Relaxed point defects in In2Te5O13 (P-1)

Each is one defect in a periodic cell, named by the atoms that it adds and removes. Nearby atoms may have rearranged, and its site needn't be the most stable one. Unless it was free, the lattice is the bulk crystal's, which may come from another functional.

O in place of one In atom (In11O79Te30, charge +4, atomic moments summing to 0.9 μB), loosely relaxed in r2SCAN+rVV10:
120
Lattice="-9.0262 -8.245 -0.0059 7.3741 0.4807 10.4061 -10.9417 8.3429 0.0102" pbc="T T T"
O -3.231 1.361 0.011
O -9.658 1.564 0.042
Te -9.485 -3.102 0.184
O -16.546 1.263 0.211
Te -7.077 5.047 0.215
Te -14.012 5.195 0.347
O -5.657 2.728 0.47
O -12.216 2.81 0.557
O -7.598 0.159 0.776
Te -6.012 -1.043 0.932
O -0.937 -0.092 0.9
O -14.133 0.119 0.911
Te -10.551 6.881 0.85
Te -12.627 -1.108 1.069
O -12.27 -4.198 1.173
O -9.719 4.137 1.227
O -4.69 -3.747 1.269
O -11.663 0.291 1.911
O -5.094 0.267 1.891
In -9.487 0.542 1.904
In -2.781 0.475 1.939
In -16.026 0.34 2.045
O -1.364 2.239 2.146
O -15.727 -1.781 2.248
O -14.873 2.271 2.447
O -8.009 2.296 2.364
O -3.028 -1.666 2.468
O -9.401 -1.556 2.471
In -12.642 2.175 2.564
In -5.848 2.231 2.565
O -11.272 6.106 2.632
O -6.544 -5.545 2.658
O -6.673 -1.678 2.883
O -13.084 -1.687 2.97
Te -2.445 3.432 3.027
O -8.892 8.071 2.999
Te -4.489 -4.41 3.141
O -3.781 2.084 3.14
O -10.518 2.288 3.114
Te -9.146 3.59 3.13
O -2.502 -4.127 3.221
O -7.586 -5.114 3.349
O -5.756 4.172 3.32
Te -1.809 -2.188 3.811
Te -5.727 5.971 3.787
Te -8.232 -1.797 3.922
O -1.961 -0.051 4.043
O -15.184 0.102 4.058
O -8.569 0.117 4.165
O 0.481 1.129 4.489
O -7.246 -4.554 4.6
O -6.169 1.491 4.597
O -12.983 1.71 4.64
Te 1.671 -0.408 4.786
Te -4.783 -0.478 4.912
O -1.773 2.732 4.891
Te -11.401 -0.443 5.031
O -8.589 2.832 5.043
O -4.755 -5.59 5.187
O -8.25 6.398 5.201
O -10.655 -2.152 5.338
O -3.983 -2.203 5.32
Te -1.172 1.036 5.438
Te -14.522 1.058 5.523
Te -7.718 1.241 5.623
O 0.158 -1.095 5.673
O -6.443 -0.876 5.797
O -13.046 -0.745 5.923
O 2.682 0.726 5.902
O -3.945 0.493 6.3
Te -6.445 -5.503 6.385
O -10.557 0.533 6.459
Te -11.017 2.863 6.725
Te -4.453 2.931 6.662
O -6.151 -3.71 6.793
O 0.892 2.489 7.136
Te -10.115 -3.087 7.219
Te -3.509 -3.01 7.22
O -8.77 -1.767 7.198
Te -7.756 5.581 7.211
O -2.176 -1.648 7.267
O -6.454 6.918 7.326
O -6.089 2.207 7.397
O -4.655 4.644 7.408
O 0.237 -3.785 7.505
O -1.668 -5.971 7.582
O -5.381 -6.109 7.799
In -6.734 -1.806 7.758
In -0.117 -1.699 7.816
O 2 -1.508 7.941
In -4.346 6.694 7.93
O -11.254 -1.816 8.017
O -4.645 -1.749 8.032
O -3.313 2.297 8.035
O -9.832 2.228 8.18
In -3.211 0.104 8.374
O -0.928 0.332 8.4
In -9.841 -0.038 8.479
O -7.599 0.203 8.488
In 3.602 0.213 8.623
O 5.784 0.273 8.554
O -2.913 -3.553 9.126
O -0.494 4.607 9.073
O -7.241 4.913 9.096
Te -6.625 1.562 9.363
Te -0.017 1.64 9.409
Te -2.256 -6.618 9.502
O -11.745 0.438 9.52
O -5.056 0.509 9.488
O 1.582 0.549 9.51
O -7.051 -2.374 9.801
O -0.422 -2.207 9.877
Te -9.868 3.35 9.902
Te -5.611 -4.66 10.1
Te -3.188 3.704 10.135
O -4.235 6.274 10.09
O -9.538 -1.06 10.281
O -2.9 -0.916 10.277
O -0.684 -5.187 10.358
O 3.615 -0.952 10.389

O in place of one In atom (In11O79Te30, charge +2, atomic moments summing to 0.9 μB), loosely relaxed in r2SCAN+rVV10:
120
Lattice="-9.0262 -8.245 -0.0059 7.3741 0.4807 10.4061 -10.9417 8.3429 0.0102" pbc="T T T"
O -3.177 1.434 0.039
O -16.61 1.137 0.141
O -9.758 1.522 0.079
Te -9.443 -3.123 0.231
Te -7.08 5.081 0.277
Te -14.052 5.214 0.301
O -12.227 2.836 0.52
O -5.603 2.791 0.474
O -0.998 -0.102 0.833
Te -10.566 6.901 0.809
O -14.127 0.113 0.928
O -7.599 0.098 0.855
Te -6.027 -1.01 0.975
Te -12.646 -1.119 1.095
O -12.213 -4.165 1.243
O -4.69 -3.733 1.18
O -9.695 4.136 1.211
O -11.653 0.265 1.936
O -5.063 0.317 1.89
In -9.465 0.49 1.9
In -2.788 0.501 1.947
In -16.066 0.389 2.059
O -1.336 2.229 2.175
O -6.314 -5.642 2.342
O -15.745 -1.745 2.255
O -14.799 2.267 2.295
O -7.979 2.292 2.352
O -9.369 -1.616 2.538
O -3.074 -1.637 2.462
In -12.609 2.19 2.524
In -5.824 2.258 2.567
O -11.308 6.056 2.552
O -7.59 -5.118 2.696
O -13.105 -1.721 2.971
O -6.621 -1.603 2.972
Te -4.502 -4.489 3.129
O -10.491 2.286 3.085
Te -2.384 3.434 3.073
Te -9.118 3.585 3.108
O -8.883 8.011 3.108
O -2.483 -4.128 3.156
O -3.762 2.125 3.188
O -5.849 4.194 3.354
Te -1.827 -2.24 3.733
O -7.532 -4.38 3.777
Te -5.763 6.002 3.805
Te -8.187 -1.809 3.984
O -1.861 -0.052 3.98
O -15.196 0.133 4.041
O -8.565 0.125 4.189
O -6.157 1.5 4.606
O -12.85 1.588 4.575
O 0.619 1.17 4.683
O -4.403 -5.507 4.921
Te 1.764 -0.465 4.913
O -1.709 2.695 4.927
Te -4.791 -0.497 4.963
Te -11.403 -0.412 5.028
O -8.594 2.836 5.028
O -8.28 6.222 5.212
O -4.056 -2.237 5.405
O -10.603 -2.116 5.384
Te -1.13 0.97 5.44
Te -14.497 1.177 5.442
Te -7.723 1.25 5.608
O 0.177 -1.129 5.695
O -13.032 -0.773 5.902
O -6.447 -0.837 5.863
O 2.781 0.49 6.14
O -3.94 0.465 6.343
Te -6.772 -5.412 6.54
O -10.586 0.577 6.466
Te -11.036 2.871 6.715
Te -4.383 2.902 6.669
O -6.722 -3.648 7.154
Te -10.056 -2.987 7.24
Te -7.767 5.463 7.192
Te -3.527 -3.003 7.284
O -2.183 -1.677 7.287
O -8.797 -1.581 7.276
O -6.439 6.781 7.291
O -4.497 4.627 7.387
O -1.712 -5.947 7.538
O 0.19 -3.773 7.482
O -6.017 2.248 7.471
O 0.662 2.221 7.468
In -0.115 -1.708 7.845
O -5.578 -6.008 7.887
In -6.757 -1.668 7.891
O 2.008 -1.605 7.94
In -4.342 6.7 7.897
O -11.248 -1.785 8.041
O -3.212 2.274 8.014
O -4.65 -1.743 8.11
O -9.861 2.26 8.183
In -3.172 0.112 8.436
In 3.501 0.167 8.423
O -0.942 0.288 8.446
In -9.842 0.032 8.535
O -7.584 0.3 8.525
O 5.7 0.28 8.475
O -0.408 4.667 9.086
O -7.243 4.833 9.069
O -2.887 -3.553 9.168
Te 0.021 1.674 9.323
Te -6.57 1.626 9.405
Te -2.345 -6.634 9.458
O -11.818 0.433 9.467
O -5.033 0.527 9.5
O 1.565 0.528 9.513
O -7.044 -2.229 9.948
O -0.386 -2.246 9.907
Te 1.05 -5.035 9.971
O -4.164 6.263 10.042
Te -5.549 -4.605 10.13
Te -3.168 3.688 10.137
O -0.73 -5.22 10.345
O -9.599 -1.061 10.316
O -2.855 -0.94 10.327
O 3.621 -0.929 10.272

O in place of one In atom (In11O79Te30, charge -2, atomic moments summing to 0.8 μB), loosely relaxed in r2SCAN+rVV10:
120
Lattice="-9.0262 -8.245 -0.0059 7.3741 0.4807 10.4061 -10.9417 8.3429 0.0102" pbc="T T T"
O -10.401 -1.455 0.09
O -3.059 1.461 0.084
O -16.273 1.553 0.109
O -9.654 1.598 0.231
Te -13.765 5.206 0.298
Te -7.085 5.165 0.301
Te -9.529 -3.152 0.351
O -7.852 -5.588 0.511
O -5.518 2.802 0.496
O -12.182 2.86 0.609
Te -12.325 -1.017 0.708
O -14.127 0.196 0.839
O -0.862 -0.003 0.917
O -7.527 0.055 0.946
Te -6.001 -1.097 1.031
Te -10.278 7.172 1.062
O -12.091 -4.157 1.219
O -5.468 -4.177 1.238
O -9.767 4.222 1.361
O -5.005 0.231 1.942
O -18.271 0.254 1.921
O -11.574 0.271 1.878
In -2.767 0.396 1.943
In -15.995 0.468 1.97
In -9.376 0.461 2.031
O -10.272 -5.934 2.245
O -15.807 -1.665 2.307
O -14.563 2.424 2.294
O -7.925 2.386 2.334
O -2.734 -1.747 2.433
O -9.36 -1.724 2.476
In -5.813 2.237 2.529
In -8.177 -6.091 2.59
In -12.457 2.249 2.619
O -6.577 -1.759 2.919
O -10.889 6.581 2.937
O -6.083 -6.145 3.069
Te -4.814 -4.744 3.133
O -3.716 2.145 3.057
Te -2.408 3.513 3.125
O -13.062 -1.842 3.175
O -10.373 2.205 3.171
O -8.177 -4.076 3.278
Te -9.063 3.567 3.253
O -5.862 4.184 3.336
O -12.517 4.261 3.338
Te -8.173 -2.283 3.834
Te -1.571 -2.279 3.839
Te -5.734 6.003 3.832
O -1.977 0.072 4.016
O -8.585 0.109 4.073
O -15.285 0.183 4.053
O -6.213 1.456 4.528
O 0.461 1.334 4.55
O -12.831 1.438 4.562
O -1.862 2.766 4.95
O -4.241 -5.457 4.965
Te -11.496 -0.63 4.956
Te 1.845 -0.609 4.992
Te -4.767 -0.469 4.954
O -8.533 2.825 5.054
O -10.773 -2.343 5.447
O -4.143 -2.208 5.482
Te -1.209 1.021 5.467
Te -7.805 1.06 5.514
Te -14.481 1.15 5.453
O -8.379 6.014 5.487
O 0.21 -0.97 5.855
O -13.137 -0.841 5.895
O -6.43 -0.745 5.9
O -3.944 0.703 6.165
Te -4.747 2.865 6.202
O -10.695 0.368 6.379
O 2.66 0.4 6.375
Te -6.794 -5.475 6.567
Te -10.991 2.787 6.633
O -5.032 4.635 6.865
O -7.004 -3.685 7.083
O -2.149 -1.771 7.145
O 0.099 -3.804 7.256
Te -10.107 -3.067 7.299
Te -3.524 -2.985 7.302
O -8.907 -1.602 7.349
O -6.107 2.171 7.255
Te -7.841 5.318 7.334
O 0.643 2.176 7.439
O -6.593 6.747 7.41
O -1.69 -6.036 7.508
O -3.22 3.013 7.628
In -6.785 -1.701 7.824
O -2.292 2.062 7.766
In -4.497 6.477 7.796
In -0.202 -1.776 7.879
O -5.609 -5.983 7.964
O -9.833 2.185 8.005
O -2.399 6.253 8.118
O -4.766 -1.942 8.22
O 1.918 -1.83 8.19
In -9.858 0.071 8.422
In 3.459 0.107 8.474
O -0.78 0.156 8.513
O 5.713 0.254 8.489
O -7.601 0.272 8.556
O -2.83 -3.562 9.208
O -7.182 4.75 9.237
O -0.505 4.679 9.21
Te 0.035 1.567 9.324
Te -2.293 -6.678 9.354
O -11.719 0.485 9.503
O -4.986 0.59 9.492
Te -6.654 1.613 9.491
O 1.679 0.55 9.616
O -7.089 -2.249 9.888
O -4.714 6.028 9.893
O -0.487 -2.227 10.019
Te -5.485 -4.604 10.124
Te 1.179 -4.647 10.148
O -9.579 -0.943 10.303
Te -3.099 3.723 10.302
O 3.796 -0.951 10.351

O in place of one In atom (In11O79Te30, charge -4, atomic moments summing to 0.7 μB), loosely relaxed in r2SCAN+rVV10:
120
Lattice="-9.0262 -8.245 -0.0059 7.3741 0.4807 10.4061 -10.9417 8.3429 0.0102" pbc="T T T"
O -3.049 1.484 0.059
O -9.691 1.658 0.07
O -16.375 1.549 0.153
Te -13.768 5.248 0.308
Te -7.112 5.179 0.25
Te -9.353 -3.117 0.463
O -5.494 2.865 0.48
O -7.885 -5.512 0.562
O -10.14 -1.376 0.649
O -12.205 2.864 0.558
Te -12.569 -1.024 0.921
O -0.874 -0.013 0.879
O -14.19 0.057 0.925
O -7.464 0.179 1.032
Te -10.282 7.179 1.03
O -12.069 -4.163 1.243
O -5.502 -4.138 1.278
Te -6.074 -1.131 1.28
O -9.785 4.256 1.303
In -9.465 0.459 1.802
O -18.297 0.261 1.914
O -4.969 0.319 1.909
O -7.949 -2.208 2.037
O -11.685 0.298 1.967
In -2.794 0.426 1.969
In -16.03 0.488 1.986
O -1.325 2.156 2.241
O -7.919 2.47 2.233
O -14.593 2.414 2.298
O -6.997 6.6 2.425
O -2.747 -1.705 2.47
In -5.802 2.265 2.52
In -8.236 -6.184 2.587
In -12.483 2.294 2.596
O -10.908 6.618 2.915
O -13.214 -1.759 2.981
O -10.387 2.22 3.033
O -6.125 -6.099 3.093
O -3.731 2.193 3.127
Te -2.336 3.484 3.149
Te -4.811 -4.725 3.172
Te -9.095 3.587 3.156
O -5.98 -1.599 3.252
O -5.94 4.228 3.286
O -12.486 4.3 3.297
O -8.801 -4.298 3.407
O -8.826 -0.039 3.824
Te -5.823 6.018 3.825
Te -7.695 -2.791 3.854
Te -1.565 -2.246 3.853
O -1.978 0.056 4.119
O -15.279 0.215 4.07
O -6.319 1.253 4.36
O 0.484 1.26 4.568
O -12.833 1.52 4.575
Te -11.49 -0.587 4.934
Te -4.856 -0.62 4.891
O -8.589 2.711 4.94
O -4.265 -5.441 4.987
Te 1.859 -0.583 4.985
O -1.815 2.734 4.955
Te -7.957 0.892 5.227
O -4.224 -2.359 5.43
O -10.869 -2.32 5.425
Te -1.192 1.018 5.546
Te -14.467 1.168 5.471
O -8.288 6.048 5.468
O -6.56 -0.995 5.706
O 0.238 -1.007 5.847
O -13.138 -0.739 5.885
O -10.638 0.416 6.302
O 2.66 0.431 6.363
Te -4.366 3.08 6.48
Te -6.801 -5.45 6.563
Te -11.005 2.825 6.61
O -4.637 0.24 6.683
O -3.478 1.12 6.733
O -5.141 4.849 6.713
O -7.062 -3.685 7.13
O -2.182 -1.664 7.087
O -0.016 -3.763 7.211
Te -10.159 -3.06 7.252
Te -3.483 -2.958 7.34
Te -7.777 5.36 7.32
O -8.919 -1.554 7.364
O 0.631 2.178 7.413
O -1.683 -6.042 7.501
O -2.888 3.596 7.505
O -6.595 6.837 7.464
In -6.795 -1.649 7.765
O -5.652 2.511 7.809
In -4.476 6.535 7.796
O -5.601 -5.946 7.946
In -0.215 -1.719 7.872
O -9.834 2.224 7.973
O 1.911 -1.844 8.147
O -2.372 6.378 8.079
O -4.818 -2.03 8.234
In -9.809 0.113 8.404
O -7.484 0.389 8.397
In 3.453 0.151 8.515
O 5.73 0.301 8.503
O -0.833 0.217 8.552
O -2.801 -3.352 9.247
O -0.586 4.695 9.219
Te 0.105 1.582 9.332
O -7.183 4.788 9.259
Te -2.285 -6.641 9.374
Te -6.489 1.678 9.387
O -11.691 0.538 9.514
O -4.977 0.535 9.631
O 1.678 0.549 9.561
O -0.392 -2.269 9.929
O -7.118 -2.189 9.851
O -4.709 6.071 9.899
Te -5.447 -4.555 10.13
Te 1.167 -4.634 10.189
Te -3.147 3.786 10.202
O -9.564 -0.896 10.288
O 3.812 -0.918 10.378

Te in place of one O atom (In12O77Te31, charge +2), loosely relaxed in r2SCAN+rVV10:
120
Lattice="-9.0262 -8.245 -0.0059 7.3741 0.4807 10.4061 -10.9417 8.3429 0.0102" pbc="T T T"
O -2.968 1.441 0.037
O -9.654 1.546 0.043
O -16.356 1.564 0.127
Te -13.674 5.168 0.318
Te -7.136 5.176 0.281
Te -9.475 -2.978 0.414
O -5.491 2.714 0.428
O -7.914 -5.524 0.512
O -12.147 2.819 0.453
O -0.801 0.087 0.839
Te -10.101 7.291 0.85
O -14.193 0.114 0.882
O -7.465 0.137 0.909
Te -5.967 -1.105 1.049
Te -12.657 -1.04 1.042
O -12.123 -4.178 1.167
O -9.724 4.202 1.151
O -5.487 -4.165 1.288
O -4.932 0.223 1.909
O -18.263 0.318 1.924
O -11.639 0.317 1.865
In -9.384 0.565 1.936
In -2.687 0.411 1.97
In -16.017 0.561 2.027
O -9.3 -1.586 2.247
O -14.547 2.395 2.25
O -7.884 2.465 2.203
O -2.424 -1.727 2.318
O -1.261 2.289 2.284
O -7.007 6.627 2.392
In -12.437 2.28 2.538
In -5.792 2.289 2.511
In -8.162 -6.007 2.583
O -13.226 -1.572 2.942
O -6.588 -1.65 2.967
O -10.344 2.257 3.018
Te -4.739 -4.721 3.136
O -8.397 -3.954 3.067
O -3.719 2.138 3.057
Te -2.431 3.519 3.107
Te -9.075 3.658 3.061
O -5.683 4.314 3.098
O -6.082 -6.066 3.159
O -12.384 4.261 3.271
O -10.709 6.478 3.405
Te -8.258 -2.211 3.752
Te -5.824 6.058 3.767
Te -1.569 -2.337 3.898
O -8.622 0.217 4.011
O -1.977 0.078 4.064
O -15.229 0.152 4.052
O -12.721 1.409 4.519
O -6.162 1.512 4.502
O 0.47 1.375 4.565
Te 1.584 -0.946 4.772
O -4.089 -5.502 4.921
Te -11.408 -0.487 4.94
Te -4.893 -0.307 4.905
O -8.481 2.97 4.872
O -1.898 2.826 4.951
O -4.486 -2.237 5.429
Te -14.363 1.111 5.441
Te -7.864 1.231 5.408
O -10.721 -2.231 5.456
Te -1.208 1.094 5.452
O -8.602 5.807 5.478
Te -6.125 -3.386 5.823
O -13.06 -0.811 5.847
O 0.064 -0.954 5.899
O -6.487 -0.525 5.92
O -10.585 0.518 6.316
O -3.952 0.48 6.322
O 2.457 0.119 6.425
Te 2.266 2.026 6.43
Te -4.406 2.861 6.617
Te -11.159 2.924 6.656
O -4.384 4.632 7.184
O -0.559 -3.698 7.342
Te -10.156 -2.932 7.269
Te -7.763 5.229 7.342
O -6.533 6.669 7.298
O -8.841 -1.566 7.352
O -2.217 -1.506 7.379
O -12.726 2.165 7.413
Te -3.347 -3.003 7.488
O 0.715 2.238 7.479
O -6.022 2.328 7.505
In -4.412 6.617 7.83
O -5.549 -6.259 7.869
In -0.126 -1.68 7.93
In -6.735 -1.437 7.931
O -3.222 2.28 7.984
O -9.971 2.37 8.032
O -11.325 -1.723 8.122
O 1.958 -1.978 8.205
O -4.634 -1.806 8.215
In -9.836 0.197 8.366
In 3.507 -0.061 8.53
In -3.188 0.172 8.461
O -0.921 0.316 8.539
O -7.661 0.439 8.519
O 5.729 0.209 8.559
O -7.065 4.732 9.19
O -0.466 4.725 9.175
O -2.841 -3.564 9.254
Te -2.389 -6.638 9.429
O -5.135 0.494 9.446
Te 0.083 1.631 9.434
Te -6.606 1.746 9.415
O 1.61 0.424 9.524
O -11.672 0.549 9.534
O -7.123 -2.148 9.91
O -4.658 6.08 9.911
O -0.424 -2.158 10.036
Te -5.466 -4.64 10.095
Te -3.098 3.712 10.078
Te 1.141 -4.62 10.178
O -9.694 -0.903 10.319
O -2.929 -0.881 10.311
O 3.775 -1.03 10.387

Te in place of one O atom (In12O77Te31, charge +4), loosely relaxed in r2SCAN+rVV10:
120
Lattice="-9.0262 -8.245 -0.0059 7.3741 0.4807 10.4061 -10.9417 8.3429 0.0102" pbc="T T T"
O -9.629 1.514 0.05
O -2.958 1.452 0.072
O -16.354 1.575 0.062
Te -7.121 5.174 0.245
Te -13.65 5.2 0.28
Te -9.453 -2.997 0.442
O -12.109 2.776 0.411
O -7.932 -5.548 0.451
O -5.49 2.744 0.502
O -14.233 0.054 0.874
O -7.506 0.089 0.923
O -0.816 0.079 0.878
Te -10.129 7.276 0.898
Te -5.964 -1.116 1.033
O -5.478 -4.12 1.078
Te -12.716 -1.102 1.115
O -12.129 -4.163 1.229
O -9.655 4.133 1.187
O -4.952 0.226 1.91
O -18.249 0.339 1.903
O -11.701 0.293 1.876
In -9.435 0.479 1.936
In -2.718 0.409 2.004
In -16.018 0.568 2.014
O -14.523 2.39 2.15
O -2.431 -1.73 2.309
O -1.273 2.278 2.318
O -7.883 2.368 2.285
O -9.372 -1.641 2.359
In -12.432 2.306 2.511
O -7.032 6.642 2.458
In -8.17 -6.028 2.551
In -5.795 2.25 2.575
Te -4.753 -4.629 2.803
O -6.609 -1.66 2.94
O -6.054 -5.991 3.004
O -8.347 -3.986 3.044
O -13.26 -1.639 2.972
O -10.351 2.164 3.032
O -3.736 2.146 3.112
Te -9.097 3.579 3.075
O -12.146 4.317 3.074
Te -2.43 3.516 3.15
O 0.273 -1.725 3.295
O -5.846 4.26 3.299
Te -8.23 -2.261 3.763
Te -1.484 -2.348 3.834
Te -5.881 6.042 3.832
O -8.715 0.105 4.055
O -2.005 0.069 4.092
O -15.225 0.311 4.096
O -6.19 1.259 4.543
O 0.478 1.4 4.592
O -12.833 1.726 4.57
Te 1.623 -0.879 4.753
Te -4.821 -0.413 4.905
O -4.317 -5.109 4.994
Te -11.385 -0.393 4.954
O -8.506 2.836 4.973
O -1.907 2.814 5
O -4.062 -2.358 5.27
O -10.737 -2.115 5.416
Te -7.921 1.118 5.432
O -8.519 5.869 5.418
Te -5.559 -3.596 5.547
Te -1.214 1.079 5.47
Te -14.368 1.196 5.509
O -6.334 -1.103 5.883
O 0.105 -0.98 5.878
O -13.087 -0.559 5.909
O -10.525 0.59 6.321
O 2.44 0.225 6.422
O -4.058 0.427 6.387
Te 2.134 2.102 6.501
Te -4.437 2.871 6.64
Te -11.225 2.969 6.665
O -4.344 4.676 7.114
Te -10.087 -2.896 7.255
O -8.715 -1.599 7.334
Te -7.72 5.271 7.306
O -6.512 6.729 7.273
O -0.706 -3.673 7.404
O -2.183 -1.491 7.432
O -12.786 2.186 7.379
Te -3.185 -3.072 7.531
O 0.553 2.241 7.471
O -6.084 2.391 7.512
In -4.395 6.649 7.84
In -0.099 -1.629 7.948
In -6.585 -1.237 8.038
O 3.336 2.058 7.96
O -11.27 -1.661 8.06
O -3.312 2.275 8.05
O -10.093 2.386 8.09
O 1.977 -1.957 8.164
O -4.59 -1.934 8.162
In -9.866 0.193 8.404
In 3.481 -0.021 8.532
In -3.216 0.131 8.493
O -7.725 0.527 8.485
O 5.698 0.239 8.558
O -0.969 0.331 8.58
O -0.48 4.728 9.145
O -7.007 4.762 9.138
O -2.824 -3.595 9.335
O -5.262 0.373 9.301
Te -6.614 1.773 9.414
Te -2.415 -6.647 9.486
O 1.556 0.399 9.524
Te 0.019 1.619 9.514
O -11.712 0.517 9.554
O -7.1 -2.18 9.866
O -4.614 6.106 9.906
Te 1.073 -4.672 10.01
O -0.413 -2.151 10.048
Te -5.472 -4.623 10.145
Te -3.06 3.689 10.073
O -9.66 -0.91 10.317
O 3.784 -1.01 10.37
O -2.937 -0.896 10.371

Te in place of one O atom (In12O77Te31, charge +6), loosely relaxed in r2SCAN+rVV10:
120
Lattice="-9.0262 -8.245 -0.0059 7.3741 0.4807 10.4061 -10.9417 8.3429 0.0102" pbc="T T T"
O -16.924 -1.339 0.034
O -16.402 1.524 0.014
O -9.537 1.557 0.033
O -2.981 1.445 0.052
Te -9.442 -3.014 0.336
Te -13.771 5.173 0.321
O -12.096 2.691 0.398
Te -7.128 5.206 0.416
O -7.921 -5.487 0.469
O -5.503 2.71 0.488
Te -5.839 -1.044 0.857
O -14.114 0.082 0.893
O -0.874 0.068 0.928
O -7.436 0.211 0.874
Te -10.253 7.211 1.05
O -12.123 -4.194 1.239
O -5.444 -4.17 1.17
Te -12.675 -1.145 1.213
O -9.736 4.141 1.262
O -11.585 0.247 1.893
O -4.946 0.234 1.907
O -18.295 0.319 1.906
In -16.039 0.509 1.938
In -9.343 0.547 1.964
In -2.728 0.467 2.013
O -9.047 -1.627 2.097
O -14.55 2.369 2.199
O -2.608 -1.701 2.309
O -1.312 2.237 2.321
O -7.903 2.434 2.324
O -6.969 6.608 2.447
In -8.198 -6.061 2.526
In -12.445 2.233 2.51
In -5.804 2.344 2.557
O -6.101 -6.074 3.038
Te -4.772 -4.735 2.996
O -12.307 4.294 3.025
O -13.21 -1.599 3.057
O 0.115 -1.629 3.054
O -10.373 2.173 3.087
Te -9.144 3.605 3.133
O -8.549 -4.089 3.178
O -3.757 2.159 3.159
Te -2.415 3.516 3.162
O -5.764 4.307 3.321
O -6.5 -2.122 3.477
Te -1.54 -2.345 3.74
Te -8.38 -2.322 3.754
Te -5.865 6.079 3.897
O -8.602 0.119 3.994
O -15.249 0.215 4.029
O -2.096 0.088 4.15
O -6.132 1.399 4.55
O 0.478 1.365 4.553
O -12.795 1.547 4.568
Te 1.712 -0.749 4.794
Te -4.602 -0.105 4.8
O -4.261 -5.404 4.937
Te -11.463 -0.499 4.996
O -8.537 2.825 5.014
O -1.886 2.825 5.015
O -4.073 -2.157 5.083
Te -7.861 1.118 5.409
Te -14.466 1.212 5.437
O -8.372 6.012 5.403
O -10.723 -2.159 5.528
Te -1.182 1.111 5.484
Te -5.78 -2.8 5.585
O 0.141 -0.993 5.817
O -6.159 -0.898 5.878
O -13.07 -0.742 5.955
O 2.501 0.367 6.3
Te -6.849 -5.97 6.45
O -10.622 0.645 6.356
O -3.909 0.596 6.368
Te -11.162 2.666 6.518
Te -4.422 2.998 6.72
O -8.427 -1.973 7.073
O -0.752 -3.612 7.263
Te -2.675 -3.391 7.313
Te -10.031 -2.933 7.34
Te -7.702 5.312 7.306
O -1.852 -6.074 7.357
O -2.324 -1.54 7.424
O 0.586 2.237 7.404
O -6.085 2.342 7.448
O -4.46 4.708 7.436
O -6.49 6.76 7.359
O -5.378 -2.805 7.475
O -5.68 -6.123 7.919
In -0.11 -1.553 7.874
O -10.058 2.428 8.022
In -4.306 6.743 7.95
O 1.959 -1.9 8.099
O -11.081 -1.55 8.128
In -6.715 -1.372 8.245
O -3.353 2.337 8.155
In 3.51 0.035 8.475
In -3.138 0.215 8.485
O -7.767 0.461 8.456
O 5.673 0.277 8.603
O -0.954 0.366 8.57
In -9.9 0.35 8.673
O -5.271 0.201 9.109
O -2.884 -3.635 9.174
O -7.11 4.753 9.177
O -0.371 4.804 9.225
Te -6.549 1.675 9.323
O 1.589 0.404 9.516
Te -0.016 1.703 9.531
Te -2.426 -6.639 9.551
O -11.81 0.507 9.583
O -0.423 -2.162 9.914
O -4.747 6.188 10
Te -5.486 -4.616 10.135
Te 1.12 -4.618 10.087
Te -3.072 3.724 10.1
O -7.04 -2.157 10.162
O -3.018 -0.988 10.232
O 3.552 -1.032 10.382
